Relaxed structures from a DFT study of the gas-phase reaction Al(CH3CH(CH3)O)(CH3)2 + Si(O)(OSiH3)2 → Al(OSi(CH3)(OSiH3)2)(CH3CH(CH3)O)(CH3); second reactant: a molecular model of a silanone, surface modeled: silica

They can include metastable forms and fragments. Learned potentials proposed many of the starting structures.

A free molecule (6 H, 3 O and 3 Si atoms, singlet), relaxed in ωB97X-D3(BJ):
12
pbc="F F F"
O 1.858 0.497 -0.473
Si 0.44 0.117 -0.112
O -0.854 0.286 -1.043
Si -1.132 0.868 -2.581
H -2.585 0.726 -2.825
H -0.36 0.064 -3.556
H -0.732 2.293 -2.644
O -0.047 -0.529 1.272
Si 0.706 -0.982 2.689
H 1.351 0.202 3.302
H -0.355 -1.511 3.575
H 1.709 -2.032 2.397
